Relaxed surfaces of CrPd6Te2 (I-4m2)

Miller indices refer to the conventional cell with roughly a = 4.0 Å, c = 21.3 Å. A slab's termination, or an adsorbate's site, needn't be the most stable one. Unless it was free, the lattice is the bulk crystal's, which may come from another functional.

A (001) slab (4 Cr, 24 Pd and 8 Te atoms, net moment 0.1 μB), relaxed in RPBE:
36
Lattice="5.8129 0 0 0 11.6326 0 0 0 25.0145" pbc="T T F"
Pd 0.005 8.537 8.687
Pd 2.911 11.462 8.667
Te 2.911 8.664 8.795
Te 0.005 11.341 8.781
Te 2.911 2.626 8.876
Te 0.005 5.708 8.888
Pd 1.461 4.157 10.561
Pd 4.361 4.157 10.561
Pd 1.5 7.064 10.647
Pd 4.324 7.064 10.648
Pd 1.42 1.285 10.673
Pd 4.402 1.285 10.673
Pd 1.454 10.016 10.738
Pd 4.369 10.016 10.738
Cr 0.005 2.72 12.53
Pd 2.911 2.72 12.53
Pd 0.005 5.57 12.466
Cr 2.911 5.592 12.485
Cr 0.005 8.536 12.53
Pd 2.912 8.536 12.53
Pd 0.005 11.503 12.594
Cr 2.911 11.481 12.576
Pd 1.454 7.057 14.322
Pd 4.369 7.057 14.323
Pd 1.42 4.155 14.386
Pd 4.402 4.155 14.386
Pd 1.5 10.009 14.413
Pd 4.324 10.009 14.412
Pd 1.461 1.283 14.499
Pd 4.361 1.283 14.499
Te 2.911 2.815 16.183
Te 0.005 11.364 16.171
Te 0.005 5.732 16.279
Te 2.911 8.409 16.265
Pd 2.911 5.61 16.393
Pd 0.006 8.536 16.373

A (001) slab with H added as an adsorbate (4 Cr, 1 H, 24 Pd and 8 Te atoms), relaxed in RPBE with the first 30 atoms held:
37
Lattice="5.8129 0 0 0 11.6326 0 0 0 25.0145" pbc="T T F"
Pd 0.005 8.537 7.437
Pd 2.911 11.462 7.417
Te 2.911 8.664 7.545
Te 0.005 11.341 7.531
Te 2.911 2.626 7.626
Te 0.005 5.708 7.638
Pd 1.461 4.157 9.311
Pd 4.361 4.157 9.311
Pd 1.42 1.285 9.423
Pd 4.402 1.285 9.423
Pd 1.5 7.064 9.397
Pd 4.324 7.064 9.398
Pd 1.454 10.016 9.488
Pd 4.369 10.016 9.488
Pd 0.005 5.57 11.216
Cr 2.911 5.592 11.235
Cr 0.005 2.72 11.28
Pd 2.911 2.72 11.28
Cr 0.005 8.536 11.28
Pd 2.912 8.536 11.28
Pd 0.005 11.503 11.344
Cr 2.911 11.481 11.326
Pd 1.42 4.155 13.136
Pd 4.402 4.155 13.136
Pd 1.454 7.057 13.072
Pd 4.369 7.057 13.073
Pd 1.461 1.283 13.249
Pd 4.361 1.283 13.249
Pd 1.5 10.009 13.163
Pd 4.324 10.009 13.162
H 2.914 11.261 13.24
Te 2.911 2.833 14.95
Te 0.006 5.736 15.031
Te 0.004 11.368 14.964
Te 2.911 8.342 15.068
Pd 0.005 8.547 15.113
Pd 2.912 5.594 15.156

A (001) slab with H added as an adsorbate (4 Cr, 1 H, 24 Pd and 8 Te atoms, net moment 0.3 μB), relaxed in RPBE with the first 30 atoms held:
37
Lattice="5.8129 0 0 0 11.6326 0 0 0 25.0145" pbc="T T F"
Pd 0.005 8.537 7.437
Pd 2.911 11.462 7.417
Te 2.911 8.664 7.545
Te 0.005 11.341 7.531
Te 2.911 2.626 7.626
Te 0.005 5.708 7.638
Pd 1.461 4.157 9.311
Pd 4.361 4.157 9.311
Pd 1.42 1.285 9.423
Pd 4.402 1.285 9.423
Pd 1.5 7.064 9.397
Pd 4.324 7.064 9.398
Pd 1.454 10.016 9.488
Pd 4.369 10.016 9.488
Pd 0.005 5.57 11.216
Cr 2.911 5.592 11.235
Cr 0.005 2.72 11.28
Pd 2.911 2.72 11.28
Cr 0.005 8.536 11.28
Pd 2.912 8.536 11.28
Pd 0.005 11.503 11.344
Cr 2.911 11.481 11.326
Pd 1.42 4.155 13.136
Pd 4.402 4.155 13.136
Pd 1.454 7.057 13.072
Pd 4.369 7.057 13.073
Pd 1.461 1.283 13.249
Pd 4.361 1.283 13.249
Pd 1.5 10.009 13.163
Pd 4.324 10.009 13.162
Te 2.911 2.821 14.927
Te 0.005 11.355 14.928
Te 0.005 5.776 15.048
Te 2.912 8.42 15
Pd 2.911 5.62 15.127
Pd 0.004 8.55 15.247
H 0.004 8.43 16.825
